Relaxed point defects in Sc2AlN (C2/c)

Each is one defect in a periodic cell, named by the atoms that it adds and removes. Nearby atoms may have rearranged, and its site needn't be the most stable one. Unless it was free, the lattice is the bulk crystal's, which may come from another functional.

One interstitial H atom (Al18HN18Sc36), relaxed in r2SCAN with the lattice free:
73
Lattice="-4.824 -8.3412 0.0027 4.8243 -8.3414 0.0036 -3.2373 -0.0054 14.4461" pbc="T T T"
N -0.781 -15.323 0.007
Sc 0.803 -14.366 1.178
Sc 2.407 -11.577 1.172
Sc -2.416 -8.797 1.162
Sc 0.804 -8.811 1.164
Sc 2.41 -6.012 1.176
Sc 0.806 -3.25 1.17
Sc -0.795 -11.555 1.307
Sc -0.794 -6.024 1.337
Sc 4.029 -8.797 1.351
H -0.802 -13.48 2.087
Al -2.861 -10.415 3.607
Al 1.246 -10.416 3.602
Al -0.806 -8.415 3.603
Al -3.531 -7.627 3.603
Al 1.92 -7.63 3.608
Al -2.824 -4.852 3.622
Al 1.212 -4.852 3.618
Al -0.807 -2.822 3.61
Al -0.806 -14.189 3.723
Sc -0.818 -11.587 5.875
Sc -5.643 -8.798 5.883
Sc -0.818 -6.026 5.874
Sc -2.416 -8.82 6.048
Sc 0.803 -8.806 6.048
Sc -2.416 -3.255 6.048
Sc -2.432 -14.379 6.057
Sc -4.021 -11.581 6.051
Sc -4.003 -6.023 6.055
N -2.399 -12.479 7.219
N -0.832 -9.772 7.221
N -4.027 -9.732 7.221
N -5.657 -6.989 7.228
N 0.796 -6.957 7.226
N -2.397 -6.922 7.224
N -4.028 -4.172 7.217
N -0.832 -4.206 7.222
N -2.4 -1.357 7.217
Sc -0.813 -13.433 8.395
Sc 0.789 -10.665 8.396
Sc -4.036 -7.884 8.397
Sc -0.813 -7.873 8.397
Sc 0.787 -5.103 8.396
Sc -0.813 -2.309 8.395
Sc -2.412 -10.666 8.576
Sc 2.41 -7.884 8.576
Sc -2.41 -5.102 8.577
Al -2.424 -13.832 10.835
Al -4.49 -11.847 10.835
Al -0.356 -11.85 10.831
Al -5.188 -9.064 10.828
Al 0.332 -9.07 10.839
Al -2.423 -8.272 10.833
Al -4.488 -6.283 10.831
Al -0.358 -6.288 10.831
Al -2.427 -2.713 10.829
Sc -2.435 -10.664 13.082
Sc -7.262 -7.879 13.096
Sc -2.435 -5.105 13.097
Sc -4.036 -13.43 13.271
Sc -5.642 -10.662 13.261
Sc -4.037 -7.867 13.263
Sc -0.813 -7.881 13.275
Sc -5.639 -5.105 13.271
Sc -4.038 -2.31 13.269
N -2.443 -12.471 14.437
N -4.018 -9.761 14.429
N -7.276 -9.7 14.446
N -0.822 -9.734 14.445
N -5.646 -6.954 14.439
N -2.452 -6.919 14.441
N -4.018 -4.207 14.441
N -0.831 -4.166 14.433

O in place of one N atom (Al18N17OSc36), relaxed in r2SCAN:
72
Lattice="-4.8194 8.3428 0 -4.8194 -8.3428 0 -3.2354 0 14.4432" pbc="T T T"
N -7.224 -4.169 0
N -4.025 -4.149 0.002
N -5.607 -1.41 0
N -2.408 -1.39 0.003
O -7.226 1.392 0.001
N -4.044 1.427 0.008
N -5.604 4.129 0.006
Sc -4.022 -6.027 1.179
Sc -2.416 -3.239 1.177
Sc -7.233 -0.467 1.178
Sc -4.015 -0.472 1.178
Sc -2.411 2.326 1.172
Sc -4.009 5.093 1.173
Sc -5.615 -3.24 1.348
Sc -0.785 -0.453 1.345
Sc -5.57 2.348 1.391
Al -5.62 -5.624 3.608
Al -7.682 -2.052 3.609
Al -3.568 -2.058 3.61
Al -5.627 -0.056 3.607
Al -8.382 0.727 3.598
Al -2.867 0.727 3.611
Al -7.68 3.501 3.609
Al -3.558 3.51 3.608
Al -5.623 5.497 3.61
Sc -5.639 -3.237 5.877
Sc -10.46 -0.457 5.873
Sc -5.637 2.326 5.877
Sc -7.234 -6.034 6.048
Sc -8.833 -3.236 6.048
Sc -7.236 -0.471 6.047
Sc -4.016 -0.457 6.048
Sc -8.833 2.324 6.048
Sc -7.236 5.089 6.048
N -7.216 -4.136 7.223
N -8.844 -1.387 7.222
N -5.651 -1.421 7.223
N -10.47 1.359 7.224
N -7.217 1.426 7.222
N -4.024 1.393 7.223
N -5.649 4.141 7.224
N -8.843 4.173 7.224
N -7.218 6.987 7.222
Sc -5.631 -5.087 8.399
Sc -4.034 -2.321 8.397
Sc -8.853 0.461 8.397
Sc -5.633 0.476 8.397
Sc -4.032 3.242 8.398
Sc -5.631 6.038 8.398
Sc -7.228 -2.32 8.569
Sc -2.411 0.459 8.569
Sc -7.227 3.242 8.573
Al -7.24 -5.502 10.839
Al -9.299 -3.5 10.836
Al -5.185 -3.506 10.837
Al -10.006 -0.716 10.837
Al -4.49 -0.725 10.838
Al -7.247 0.066 10.838
Al -9.304 2.058 10.847
Al -5.181 2.057 10.835
Al -7.244 5.631 10.836
Sc -7.252 -2.319 13.098
Sc -12.117 0.437 13.054
Sc -7.263 3.237 13.101
Sc -8.852 -5.087 13.268
Sc -10.452 -2.32 13.268
Sc -8.845 0.469 13.267
Sc -5.637 0.458 13.273
Sc -10.453 3.251 13.268
Sc -8.858 6.035 13.273
N -8.823 -6.985 14.438
N -12.082 -1.344 14.439

One Sc vacancy (Al18N18Sc35), relaxed in r2SCAN:
71
Lattice="-4.8194 8.3428 0 -4.8194 -8.3428 0 -3.2354 0 14.4432" pbc="T T T"
N -7.22 -4.167 0.008
N -2.373 -1.371 0.008
N -4.023 1.421 0.007
N -5.598 4.148 0.004
N -0.897 1.419 0.148
N -7.077 1.477 0.16
N -4.037 6.855 0.151
Sc -4.018 -6.086 1.159
Sc -2.427 -3.234 1.164
Sc -4.015 -0.486 1.165
Sc -7.28 -0.436 1.159
Sc -2.444 2.34 1.213
Sc -4.014 5.055 1.213
Sc -5.591 -3.228 1.336
Sc -0.776 -0.449 1.349
Sc -5.595 2.332 1.391
Al -5.628 -5.591 3.63
Al -7.654 -2.079 3.63
Al -3.592 -2.073 3.611
Al -5.634 -0.07 3.614
Al -8.413 0.707 3.625
Al -2.867 0.707 3.626
Al -7.697 3.5 3.615
Al -5.641 5.497 3.626
Al -3.582 3.494 3.654
Sc -5.652 -3.242 5.891
Sc -10.47 -0.459 5.881
Sc -5.649 2.323 5.877
Sc -7.244 -6.044 6.059
Sc -8.84 -3.24 6.062
Sc -7.244 -0.481 6.058
Sc -4.022 -0.461 6.053
Sc -8.841 2.32 6.056
Sc -7.245 5.08 6.052
N -5.659 -6.99 7.228
N -4.033 -4.175 7.227
N -7.226 -4.141 7.224
N -8.853 -1.392 7.218
N -5.658 -1.428 7.22
N -2.407 -1.359 7.222
N -7.225 1.422 7.223
N -4.032 1.386 7.225
N -5.659 4.136 7.227
Sc -5.641 -5.093 8.398
Sc -4.04 -2.322 8.393
Sc -8.862 0.456 8.395
Sc -5.638 0.472 8.393
Sc -4.041 3.235 8.396
Sc -5.642 6.036 8.395
Sc -7.237 -2.325 8.615
Sc -2.418 0.454 8.606
Sc -7.237 3.236 8.588
Al -7.244 -5.359 10.798
Al -9.887 -0.789 10.795
Al -4.603 -0.791 10.789
Al -9.31 2.053 10.826
Al -5.178 2.052 10.823
Al -7.246 5.637 10.824
Al -9.353 -3.531 10.863
Al -5.139 -3.527 10.86
Al -7.242 0.116 10.862
Sc -7.259 -2.325 13.046
Sc -7.255 3.241 13.082
Sc -8.856 -5.128 13.288
Sc -10.488 -2.303 13.288
Sc -8.874 0.506 13.291
Sc -5.576 0.479 13.291
Sc -10.435 3.206 13.291
Sc -8.808 6.076 13.291
N -7.264 -4.179 14.442
N -8.869 -1.4 14.44
